Relaxed surfaces of K3Mo2O7Br (P63/mmc)

Miller indices refer to the conventional cell with roughly a = 6.0 Å, c = 15.3 Å. A slab's termination, or an adsorbate's site, needn't be the most stable one. Unless it was free, the lattice is the bulk crystal's, which may come from another functional.

A (0001) slab (2 Br, 6 K, 4 Mo and 14 O atoms), relaxed in r2SCAN+rVV10 with the first 10 atoms held:
26
Lattice="5.8567 0 0 -2.9284 5.0721 0 0 0 30.4351" pbc="T T F"
Mo 2.928 1.691 12.836
O 1.535 0.886 13.487
O 4.321 0.886 13.487
O 2.928 3.299 13.487
K 0 3.381 14.132
K 2.928 1.691 16.304
O 0 1.773 16.948
O -1.393 4.186 16.948
O 1.393 4.186 16.948
Mo 0 3.381 17.599
K 0 3.381 7.89
O 1.523 0.879 8.456
O 4.333 0.879 8.456
O 2.928 3.313 8.456
Mo 2.928 1.691 9.072
K 0 0 10.99
O 2.928 1.691 10.953
Br 0 3.381 11.001
K 0 0 19.445
Br 2.928 1.691 19.434
O 0 3.381 19.482
Mo 0 3.381 21.363
O 0 1.759 21.979
O -1.405 4.193 21.979
O 1.405 4.193 21.979
K 2.928 1.691 22.546
